Relaxed point defects in BeAl4GeN6 (P21)

Each is one defect in a periodic cell, named by the atoms that it adds and removes. Nearby atoms may have rearranged, and its site needn't be the most stable one. Unless it was free, the lattice is the bulk crystal's, which may come from another functional.

One N vacancy (Al64Be16Ge16N95, charge +1), loosely relaxed in r2SCAN:
191
Lattice="6.1244 -9.8633 0.0009 6.1244 9.8633 0.0009 -0.0254 0 15.9261" pbc="T T T"
N 6.911 -7.951 0.428
Be 3.808 -4.94 0.42
Ge 6.883 -4.927 0.438
N 3.776 -3.118 0.39
N 9.896 -3.117 0.383
Be 3.83 -0.432 0.421
Ge 0.764 0.003 0.427
Ge 6.905 -0.005 0.443
Be 9.938 -0.003 0.424
N 9.888 1.805 0.395
Ge 6.905 4.937 0.438
Be 3.828 4.957 0.419
N 6.94 -3.039 0.461
N 6.942 1.892 0.482
N 6.933 6.838 0.459
Ge 3.906 2.497 2.021
Be 6.913 -7.372 2.129
N 3.825 -5.499 2.102
Ge 9.93 -2.448 2.131
N 3.838 -0.603 2.086
N 9.95 -0.566 2.1
Ge 9.938 2.479 2.14
N 3.836 4.383 2.08
Be 6.895 7.418 2.149
N 6.892 -5.603 2.159
Ge 3.814 -2.506 2.16
Be 6.908 -2.453 2.158
N 0.769 -0.659 2.154
N 6.896 -0.679 2.168
Be 6.925 2.476 2.167
N 6.891 4.261 2.165
N 2.312 1.891 2.915
N 5.405 -7.967 2.993
Al 5.369 -4.95 3.025
Al 8.418 -4.947 3.015
N 2.243 -3.052 3.014
N 5.399 -3.053 3.011
N 8.377 -3.05 3.009
Al 2.299 -0.004 2.997
Al 5.376 -0.01 3.018
Al 8.415 -0.009 3.03
Al 11.491 -0.002 3.018
N 5.416 1.883 2.996
N 8.389 1.886 3.022
Al 5.371 4.937 3.017
Al 8.407 4.913 3.032
N 5.388 6.833 2.998
Al 5.366 -7.395 4.8
N 5.356 -5.512 4.808
N 8.42 -5.513 4.795
Al 2.281 -2.459 4.81
Al 5.364 -2.465 4.811
Al 8.407 -2.464 4.81
N 2.297 -0.571 4.785
N 5.357 -0.581 4.799
N 8.415 -0.581 4.811
N 11.481 -0.574 4.802
Al 2.308 2.47 4.762
Al 5.362 2.475 4.794
Al 8.41 2.469 4.819
N 5.357 4.358 4.798
N 8.414 4.351 4.814
Al 5.36 7.405 4.802
N 6.905 -7.975 5.691
Al 3.823 -4.93 5.72
Al 6.89 -4.937 5.719
N 6.885 -3.05 5.721
N 3.821 -3.041 5.713
N 9.947 -3.042 5.712
Al 0.766 0.003 5.71
Al 3.826 0.004 5.71
Al 6.884 0.001 5.723
Al 9.949 0.002 5.72
N 3.826 1.89 5.7
N 6.881 1.886 5.72
N 9.953 1.889 5.717
Al 3.825 4.933 5.714
Al 6.883 4.933 5.725
N 6.882 6.82 5.719
Al 6.889 -7.396 7.495
N 3.815 -5.506 7.508
N 6.883 -5.51 7.506
Al 3.816 -2.462 7.506
Al 6.881 -2.464 7.511
Al 9.94 -2.463 7.506
N 0.758 -0.574 7.499
N 3.817 -0.575 7.5
N 6.878 -0.577 7.509
N 9.939 -0.575 7.508
Al 3.818 2.47 7.498
Al 6.876 2.47 7.512
Al 9.939 2.47 7.51
N 3.817 4.357 7.503
N 6.878 4.356 7.511
Al 6.88 7.402 7.51
N 5.354 -7.974 8.411
Al 5.348 -4.929 8.415
Al 8.411 -4.927 8.422
N 2.285 -3.039 8.425
N 5.348 -3.042 8.42
N 8.411 -3.04 8.426
Al 2.288 0.005 8.418
Al 5.346 0.004 8.419
Al 8.408 0.005 8.426
Al 11.473 0.004 8.415
N 2.291 1.891 8.422
N 5.344 1.89 8.428
N 8.405 1.893 8.432
Al 5.346 4.935 8.421
Al 8.408 4.936 8.427
N 5.347 6.822 8.42
Al 5.341 -7.395 10.197
N 5.344 -5.51 10.208
N 8.406 -5.504 10.217
Al 2.28 -2.461 10.212
Al 5.344 -2.461 10.205
Al 8.405 -2.457 10.212
N 2.283 -0.571 10.214
N 5.342 -0.575 10.213
N 8.399 -0.568 10.222
N 11.469 -0.578 10.209
Al 2.284 2.473 10.21
Al 5.339 2.469 10.218
Al 8.391 2.472 10.224
N 5.343 4.353 10.214
N 8.399 4.359 10.222
Al 5.345 7.399 10.206
N 6.872 -7.976 11.116
Al 3.819 -4.924 11.116
Al 6.865 -4.92 11.119
N 3.814 -3.039 11.122
N 6.873 -3.036 11.126
N 9.937 -3.039 11.123
Al 0.742 0.004 11.12
Al 3.82 0.009 11.122
Al 6.86 0.011 11.137
Al 9.944 0.008 11.118
N 3.809 1.893 11.148
N 9.934 1.891 11.116
Al 3.821 4.942 11.119
Al 6.863 4.937 11.135
N 6.872 6.824 11.129
N 6.856 1.896 11.16
Al 6.836 -7.395 12.883
N 3.848 -5.508 12.916
N 6.838 -5.503 12.921
Al 3.815 -2.472 12.904
Al 6.862 -2.459 12.908
Al 9.944 -2.466 12.904
N 0.718 -0.565 12.93
N 3.85 -0.569 12.927
N 6.825 -0.561 12.944
N 9.974 -0.572 12.92
Al 3.813 2.473 12.933
Al 9.924 2.461 12.896
N 3.851 4.361 12.923
N 6.83 4.36 12.939
Al 6.861 7.395 12.913
Al 6.836 2.464 12.961
N 5.324 -8.059 13.757
Be 5.321 -4.915 13.768
Ge 8.416 -4.899 13.779
N 5.339 -3.137 13.757
N 2.278 -3.033 13.831
N 8.401 -3.026 13.83
Ge 2.292 0.012 13.794
Be 5.313 0.021 13.805
Ge 8.417 0.017 13.801
Be 11.445 0.022 13.778
N 8.395 1.899 13.841
Ge 8.415 4.943 13.799
Be 5.328 4.955 13.784
N 5.337 6.735 13.767
N 5.293 1.803 13.864
N 2.258 1.908 13.852
Be 1.954 2.598 15.348
Ge 5.273 -7.39 15.485
N 8.422 -5.607 15.526
N 5.281 -5.492 15.465
Be 2.266 -2.501 15.506
Ge 5.342 -2.509 15.493
Be 8.41 -2.46 15.509
N 8.441 -0.659 15.543
N 2.328 -0.642 15.545
N 5.28 -0.592 15.489
N 11.419 -0.562 15.467
Be 8.397 2.466 15.517
N 8.445 4.274 15.544
N 5.29 4.387 15.481
Ge 5.322 7.399 15.498
Ge 5.296 2.491 15.622

One N vacancy (Al64Be16Ge16N95, charge -1), loosely relaxed in r2SCAN:
191
Lattice="6.1244 -9.8633 0.0009 6.1244 9.8633 0.0009 -0.0254 0 15.9261" pbc="T T T"
Be 3.82 -4.938 0.417
Ge 6.9 -4.936 0.445
N 3.788 -3.119 0.392
N 9.908 -3.116 0.377
Be 3.833 -0.314 0.437
Ge 0.773 0.002 0.445
Ge 6.926 0.034 0.432
Be 9.944 -0.009 0.42
N 9.901 1.797 0.39
N 7.063 1.902 0.446
Be 3.861 4.93 0.418
Ge 6.907 4.927 0.409
N 6.89 -7.961 0.478
N 6.948 -3.039 0.463
N 6.956 6.843 0.462
Ge 3.592 2.405 1.851
N 3.809 -5.504 2.102
Ge 9.923 -2.47 2.128
N 3.791 -0.597 2.103
N 9.932 -0.579 2.103
Be 6.86 2.47 2.108
Ge 9.895 2.472 2.132
N 6.882 4.258 2.145
N 3.794 4.366 2.066
Be 6.885 7.406 2.146
Be 6.864 -7.398 2.208
N 6.868 -5.605 2.171
Ge 3.794 -2.487 2.154
Be 6.897 -2.448 2.152
N 0.746 -0.679 2.167
N 6.871 -0.675 2.159
N 5.308 1.897 2.915
N 5.335 -7.975 3.015
Al 8.413 -4.97 3.015
Al 5.351 -4.949 3.021
N 2.234 -3.06 3.02
N 5.379 -3.053 3.009
N 8.362 -3.055 3.013
Al 2.247 0.022 3.044
Al 5.338 0.03 2.986
Al 8.39 -0.012 3.021
Al 11.469 -0.004 3.017
N 8.352 1.879 3.023
Al 5.328 4.877 2.977
Al 8.384 4.908 3.017
N 5.377 6.804 2.996
N 2.099 1.869 3.118
Al 5.306 2.462 4.718
Al 5.345 -7.398 4.809
N 5.343 -5.512 4.813
N 8.399 -5.501 4.823
Al 2.268 -2.469 4.812
Al 5.349 -2.454 4.796
Al 8.395 -2.468 4.802
N 2.277 -0.596 4.824
N 5.335 -0.571 4.787
N 8.4 -0.583 4.812
N 11.469 -0.58 4.808
Al 2.25 2.474 4.828
Al 8.382 2.466 4.805
N 5.338 4.351 4.788
N 8.402 4.35 4.811
Al 5.351 7.393 4.787
Al 3.811 -4.93 5.714
Al 6.872 -4.928 5.723
N 3.814 -3.043 5.716
N 6.868 -3.041 5.722
N 9.938 -3.04 5.715
Al 0.748 0.006 5.724
Al 3.808 0.009 5.709
Al 6.861 0.007 5.706
Al 9.934 0.002 5.714
N 3.803 1.892 5.719
N 6.841 1.891 5.696
N 9.924 1.889 5.721
Al 3.816 4.932 5.707
Al 6.861 4.921 5.707
N 6.867 6.809 5.722
N 6.849 -7.975 5.764
Al 6.874 -7.387 7.528
N 3.817 -5.504 7.507
N 6.878 -5.5 7.518
Al 3.815 -2.457 7.503
Al 6.877 -2.457 7.507
Al 9.941 -2.46 7.502
N 0.754 -0.578 7.515
N 3.817 -0.572 7.506
N 6.875 -0.57 7.503
N 9.941 -0.573 7.509
Al 3.814 2.473 7.501
Al 6.865 2.47 7.49
Al 9.938 2.471 7.506
N 3.816 4.361 7.506
N 6.876 4.357 7.504
Al 6.877 7.401 7.506
N 5.342 -7.971 8.435
Al 5.346 -4.922 8.421
Al 8.413 -4.922 8.424
N 2.285 -3.037 8.422
N 5.346 -3.036 8.423
N 8.409 -3.034 8.423
Al 2.287 0.01 8.423
Al 5.346 0.01 8.419
Al 8.408 0.009 8.419
Al 11.472 0.006 8.422
N 2.286 1.897 8.435
N 5.342 1.894 8.424
N 8.402 1.895 8.411
Al 5.347 4.936 8.418
Al 8.409 4.938 8.417
N 5.346 6.823 8.422
Al 5.36 -7.392 10.217
N 5.359 -5.506 10.211
N 8.417 -5.499 10.216
Al 2.292 -2.455 10.211
Al 5.355 -2.457 10.21
Al 8.414 -2.457 10.213
N 2.295 -0.568 10.216
N 5.355 -0.572 10.212
N 8.416 -0.57 10.212
N 11.484 -0.574 10.215
Al 2.296 2.477 10.224
Al 5.355 2.471 10.216
Al 8.417 2.476 10.202
N 5.357 4.359 10.21
N 8.421 4.365 10.207
Al 5.355 7.403 10.209
N 6.891 -7.967 11.142
Al 3.834 -4.921 11.119
Al 6.88 -4.923 11.132
N 3.825 -3.037 11.12
N 6.883 -3.039 11.125
N 9.947 -3.038 11.118
Al 0.758 0.012 11.134
Al 3.833 0.018 11.128
Al 6.88 0.018 11.133
Al 9.956 0.012 11.121
N 3.819 1.899 11.137
N 6.896 1.898 11.108
N 9.951 1.895 11.113
Al 3.834 4.94 11.126
Al 6.884 4.944 11.125
N 6.886 6.831 11.122
Al 6.891 -7.397 12.936
N 3.877 -5.504 12.91
N 6.862 -5.504 12.927
Al 3.835 -2.467 12.91
Al 6.883 -2.466 12.916
Al 9.961 -2.466 12.908
N 0.747 -0.559 12.933
N 3.865 -0.574 12.92
N 6.864 -0.579 12.923
N 9.996 -0.572 12.913
Al 3.868 2.465 12.947
Al 6.892 2.474 12.913
Al 9.965 2.463 12.901
N 3.869 4.361 12.917
N 6.875 4.371 12.911
Al 6.884 7.404 12.915
N 5.399 1.786 13.707
N 5.357 -8.059 13.766
Be 5.344 -4.915 13.781
Ge 8.443 -4.917 13.801
N 5.356 -3.133 13.763
N 2.299 -3.029 13.828
N 8.422 -3.037 13.825
Ge 2.323 0.025 13.813
Ge 8.438 0.021 13.799
Be 11.468 0.023 13.787
Be 5.354 0.051 13.771
N 8.439 1.899 13.812
Ge 8.441 4.945 13.799
Be 5.364 4.963 13.79
N 5.359 6.753 13.752
N 2.312 1.911 13.906
N 5.338 4.433 15.428
Ge 5.301 -7.397 15.507
N 8.441 -5.598 15.542
N 5.298 -5.494 15.467
Be 2.281 -2.488 15.516
Ge 5.352 -2.483 15.504
Be 8.424 -2.463 15.508
N 8.455 -0.671 15.532
N 5.291 -0.572 15.484
N 11.433 -0.568 15.468
Be 8.424 2.456 15.512
N 8.477 4.281 15.536
Ge 5.341 7.389 15.502
N 2.339 -0.648 15.553
Ge 5.302 2.428 15.555
Be 2.12 2.537 15.556

One N vacancy (Al64Be16Ge16N95, charge -3), loosely relaxed in r2SCAN:
191
Lattice="6.1244 -9.8633 0.0009 6.1244 9.8633 0.0009 -0.0254 0 15.9261" pbc="T T T"
N 9.887 -3.08 0.348
Be 3.821 -4.944 0.408
Ge 6.898 -4.933 0.43
N 3.773 -3.157 0.361
N 6.928 -3.032 0.449
Ge 0.784 0.001 0.446
Be 9.936 -0.006 0.434
N 9.905 1.804 0.37
Ge 6.914 4.95 0.424
Be 3.789 4.968 0.43
N 6.935 6.851 0.436
N 6.927 -7.964 0.451
Be 3.829 0.017 0.469
Ge 6.873 0.009 0.472
N 3.79 1.817 0.494
N 6.924 1.907 0.523
N 3.736 4.534 2.024
N 6.853 -5.595 2.15
N 3.82 -5.51 2.084
Ge 3.792 -2.476 2.123
Ge 9.918 -2.505 2.138
N 3.817 -0.634 2.084
N 9.931 -0.592 2.106
Ge 9.955 2.464 2.128
N 6.923 4.293 2.131
Be 6.875 -7.385 2.167
Be 6.87 -2.442 2.166
N 0.773 -0.686 2.165
N 6.845 -0.692 2.174
Be 6.885 7.404 2.157
Be 6.968 2.533 2.277
Ge 3.934 2.408 2.417
N 5.39 -7.99 2.998
Al 5.348 -4.953 3.009
Al 8.39 -4.933 2.998
N 2.238 -3.063 3.017
N 5.366 -3.078 3.004
N 8.327 -3.022 3.024
Al 2.323 0.047 3.02
Al 8.367 -0.011 3.022
Al 11.487 -0.025 3.01
N 2.062 1.894 3.02
N 8.432 1.879 3.001
Al 5.312 4.787 2.982
Al 8.406 4.92 3.018
N 5.387 6.786 2.989
Al 5.307 0.083 3.11
Al 5.428 2.376 4.417
Al 5.364 -7.415 4.788
N 5.348 -5.527 4.806
N 8.403 -5.51 4.801
Al 2.28 -2.468 4.8
Al 5.353 -2.522 4.806
Al 8.387 -2.465 4.809
N 2.289 -0.595 4.811
N 8.403 -0.584 4.82
N 11.476 -0.595 4.809
Al 8.345 2.45 4.784
Al 2.294 2.462 4.766
N 8.409 4.337 4.807
N 5.354 4.368 4.816
Al 5.356 7.363 4.777
N 5.359 -0.701 4.884
N 6.879 -7.981 5.739
Al 3.807 -4.962 5.708
Al 6.888 -4.96 5.712
N 3.803 -3.087 5.722
N 6.883 -3.088 5.736
N 9.932 -3.045 5.713
Al 0.765 -0.002 5.703
Al 3.846 0.032 5.659
Al 6.855 0.015 5.704
Al 9.938 0.001 5.7
N 3.848 1.904 5.668
N 9.935 1.888 5.708
Al 3.832 4.908 5.686
Al 6.861 4.91 5.7
N 6.883 6.811 5.724
N 6.873 1.878 5.756
Al 3.838 2.47 7.441
Al 6.887 -7.401 7.505
N 3.817 -5.518 7.513
N 6.879 -5.516 7.519
Al 3.816 -2.454 7.481
Al 6.876 -2.463 7.497
Al 9.938 -2.464 7.488
N 0.756 -0.577 7.511
N 3.816 -0.57 7.495
N 6.884 -0.584 7.52
N 9.941 -0.573 7.509
Al 6.869 2.471 7.492
Al 9.933 2.459 7.492
N 3.816 4.361 7.507
N 6.884 4.361 7.519
Al 6.881 7.399 7.495
N 5.347 -7.975 8.424
Al 5.346 -4.93 8.409
Al 8.416 -4.929 8.412
N 2.289 -3.036 8.423
N 5.342 -3.044 8.418
N 8.41 -3.04 8.426
Al 2.296 0.013 8.404
Al 5.346 0.01 8.401
Al 8.406 0.01 8.416
Al 11.473 0.004 8.412
N 2.303 1.898 8.417
N 5.343 1.895 8.428
N 8.408 1.895 8.437
Al 5.346 4.937 8.404
Al 8.411 4.938 8.415
N 5.346 6.827 8.419
Al 5.349 -7.395 10.205
N 5.349 -5.509 10.205
N 8.412 -5.501 10.213
Al 2.286 -2.454 10.204
Al 5.347 -2.458 10.197
Al 8.406 -2.457 10.207
N 2.288 -0.566 10.208
N 5.348 -0.573 10.205
N 8.409 -0.569 10.217
N 11.473 -0.575 10.211
Al 2.294 2.474 10.204
Al 5.346 2.471 10.205
Al 8.404 2.474 10.215
N 5.349 4.359 10.206
N 8.411 4.363 10.214
Al 5.348 7.402 10.201
N 6.883 -7.967 11.121
Al 3.826 -4.922 11.115
Al 6.872 -4.923 11.122
N 3.818 -3.038 11.114
N 6.873 -3.037 11.118
N 9.941 -3.037 11.116
Al 0.751 0.012 11.125
Al 3.826 0.014 11.121
Al 6.869 0.014 11.128
Al 9.947 0.009 11.125
N 3.82 1.897 11.132
N 6.872 1.899 11.136
N 9.941 1.892 11.12
Al 3.826 4.94 11.119
Al 6.871 4.942 11.125
N 6.878 6.828 11.117
Al 6.878 -7.396 12.92
N 3.86 -5.506 12.903
N 6.847 -5.501 12.911
Al 3.825 -2.464 12.905
Al 6.863 -2.46 12.912
Al 9.945 -2.466 12.908
N 0.728 -0.566 12.918
N 3.858 -0.57 12.913
N 6.842 -0.565 12.92
N 9.975 -0.572 12.919
Al 3.833 2.465 12.934
Al 6.854 2.47 12.94
Al 9.945 2.463 12.91
N 3.857 4.362 12.911
N 6.848 4.366 12.915
Al 6.868 7.402 12.912
N 5.345 -8.062 13.746
Be 5.333 -4.912 13.779
Ge 8.421 -4.913 13.8
N 5.342 -3.13 13.756
N 2.286 -3.032 13.81
N 8.403 -3.027 13.812
Ge 2.305 0.024 13.812
Be 5.33 0.035 13.805
Ge 8.415 0.02 13.814
Be 11.459 0.029 13.788
N 5.342 1.812 13.807
N 2.291 1.904 13.842
N 8.406 1.902 13.83
Ge 8.427 4.947 13.795
Be 5.335 4.955 13.795
N 5.343 6.74 13.752
N 5.295 -5.506 15.446
Ge 5.331 -7.405 15.496
N 8.438 -5.585 15.523
Be 2.284 -2.461 15.514
Ge 5.318 -2.464 15.506
Be 8.399 -2.446 15.516
N 2.329 -0.656 15.539
N 5.29 -0.567 15.462
N 8.428 -0.646 15.547
N 11.424 -0.547 15.46
Be 8.402 2.467 15.536
N 8.457 4.265 15.519
N 5.306 4.381 15.457
Ge 5.322 7.416 15.498
Be 2.31 2.476 15.594
Ge 5.299 2.479 15.59

One N vacancy (Al64Be16Ge16N95, charge -2, atomic moments summing to 0.4 μB), loosely relaxed in r2SCAN:
191
Lattice="6.1244 -9.8633 0.0009 6.1244 9.8633 0.0009 -0.0254 0 15.9261" pbc="T T T"
Be 3.82 -4.93 0.418
Ge 6.895 -4.929 0.427
N 3.774 -3.125 0.385
N 9.888 -3.087 0.359
Ge 0.78 0.008 0.44
Be 9.94 -0.002 0.428
N 9.904 1.808 0.374
Ge 6.902 4.94 0.422
Be 3.789 4.967 0.418
N 6.932 6.842 0.446
N 6.921 -7.96 0.451
N 6.927 -3.029 0.452
Be 3.826 0.038 0.466
Ge 6.882 0.003 0.462
N 3.769 1.829 0.465
N 6.924 1.903 0.515
N 3.742 4.51 2.035
N 3.819 -5.503 2.086
Ge 9.914 -2.478 2.132
Ge 3.809 -2.434 2.14
N 3.845 -0.565 2.12
N 9.935 -0.579 2.106
Ge 9.959 2.473 2.126
N 6.903 4.272 2.144
Be 6.893 7.412 2.148
Be 6.876 -7.385 2.16
N 6.854 -5.592 2.152
Be 6.878 -2.443 2.16
N 0.769 -0.681 2.161
N 6.866 -0.694 2.169
Be 7.01 2.506 2.204
Ge 3.859 2.513 2.333
N 5.391 -7.983 2.998
Al 5.347 -4.941 3.01
Al 8.379 -4.923 3.004
N 5.374 -3.062 3.007
N 2.246 -3.049 3.008
N 8.339 -3.022 3.022
Al 2.299 0.033 3.023
Al 8.378 -0.007 3.026
Al 11.488 -0.016 3.011
N 2.089 1.89 3.006
N 8.431 1.884 2.999
Al 5.318 4.865 2.976
Al 8.407 4.925 3.016
N 5.383 6.806 2.989
Al 5.384 0.084 3.133
Al 5.397 2.333 4.475
Al 5.363 -7.408 4.791
N 5.347 -5.522 4.804
N 8.401 -5.517 4.795
Al 2.275 -2.473 4.801
Al 5.354 -2.521 4.814
Al 8.393 -2.467 4.812
N 2.284 -0.596 4.812
N 8.408 -0.585 4.821
N 11.476 -0.589 4.808
Al 8.364 2.45 4.791
Al 2.287 2.455 4.768
N 5.352 4.311 4.768
N 8.41 4.336 4.8
Al 5.355 7.379 4.781
N 5.357 -0.696 4.89
N 6.878 -7.982 5.733
Al 3.807 -4.958 5.711
Al 6.886 -4.96 5.715
N 3.8 -3.082 5.722
N 6.888 -3.087 5.735
N 9.943 -3.062 5.707
Al 0.761 -0.002 5.711
Al 3.837 0.008 5.684
Al 6.861 0.012 5.712
Al 9.941 0.001 5.707
N 3.837 1.885 5.671
N 6.876 1.883 5.748
N 9.938 1.888 5.709
Al 3.834 4.89 5.675
Al 6.856 4.889 5.688
N 6.872 6.793 5.715
Al 6.885 -7.403 7.506
N 3.815 -5.519 7.511
N 6.878 -5.518 7.516
Al 3.814 -2.462 7.49
Al 6.878 -2.465 7.501
Al 9.939 -2.472 7.489
N 0.755 -0.585 7.51
N 3.813 -0.578 7.504
N 6.885 -0.584 7.52
N 9.941 -0.58 7.508
Al 3.835 2.46 7.45
Al 6.869 2.468 7.495
Al 9.935 2.459 7.497
N 3.818 4.352 7.493
N 6.878 4.357 7.508
Al 6.879 7.389 7.494
N 5.347 -7.98 8.423
Al 5.345 -4.932 8.412
Al 8.417 -4.933 8.409
N 2.285 -3.042 8.424
N 5.344 -3.046 8.42
N 8.411 -3.045 8.425
Al 2.291 0.006 8.412
Al 5.346 0.004 8.407
Al 8.408 0.006 8.42
Al 11.472 -0.002 8.416
N 2.299 1.892 8.416
N 5.344 1.889 8.426
N 8.408 1.892 8.434
Al 5.344 4.931 8.405
Al 8.406 4.934 8.414
N 5.345 6.82 8.418
Al 5.348 -7.396 10.205
N 5.347 -5.51 10.206
N 8.411 -5.503 10.209
Al 2.283 -2.457 10.207
Al 5.347 -2.46 10.202
Al 8.407 -2.459 10.208
N 2.286 -0.569 10.214
N 5.347 -0.575 10.209
N 8.409 -0.571 10.219
N 11.473 -0.577 10.213
Al 2.292 2.472 10.204
Al 5.346 2.469 10.205
Al 8.403 2.473 10.215
N 5.348 4.356 10.205
N 8.408 4.362 10.214
Al 5.347 7.4 10.202
N 6.881 -7.969 11.121
Al 3.824 -4.922 11.116
Al 6.871 -4.924 11.121
N 3.817 -3.038 11.117
N 6.874 -3.038 11.12
N 9.941 -3.04 11.117
Al 0.749 0.009 11.129
Al 3.825 0.011 11.124
Al 6.869 0.012 11.131
Al 9.948 0.008 11.126
N 3.819 1.895 11.129
N 6.872 1.897 11.136
N 9.939 1.891 11.12
Al 3.825 4.939 11.118
Al 6.869 4.941 11.126
N 6.876 6.826 11.122
Al 6.874 -7.398 12.917
N 3.856 -5.506 12.907
N 6.843 -5.501 12.913
Al 3.823 -2.465 12.908
Al 6.863 -2.462 12.914
Al 9.945 -2.468 12.908
N 0.726 -0.568 12.925
N 3.858 -0.571 12.918
N 6.843 -0.566 12.925
N 9.977 -0.573 12.92
Al 3.829 2.463 12.927
Al 6.856 2.468 12.937
Al 9.944 2.463 12.908
N 3.855 4.36 12.911
N 6.846 4.365 12.92
Al 6.867 7.4 12.915
N 5.342 -8.061 13.75
Be 5.33 -4.909 13.779
Ge 8.419 -4.913 13.795
N 5.34 -3.127 13.762
N 2.285 -3.03 13.821
N 8.403 -3.027 13.816
Ge 2.305 0.023 13.813
Be 5.33 0.034 13.801
Ge 8.418 0.02 13.811
Be 11.458 0.026 13.786
N 5.34 1.812 13.804
N 2.288 1.904 13.838
N 8.406 1.903 13.832
Ge 8.425 4.949 13.798
Be 5.332 4.954 13.789
N 5.342 6.738 13.757
Ge 5.326 -7.398 15.493
N 8.437 -5.58 15.523
N 5.29 -5.498 15.452
Be 2.286 -2.457 15.52
Ge 5.319 -2.458 15.508
Be 8.4 -2.45 15.512
N 2.33 -0.651 15.548
N 5.29 -0.56 15.469
N 8.435 -0.647 15.546
N 11.422 -0.554 15.465
Be 8.409 2.47 15.526
N 8.453 4.273 15.529
N 5.295 4.377 15.462
Ge 5.321 7.411 15.499
Be 2.3 2.475 15.568
Ge 5.298 2.475 15.574
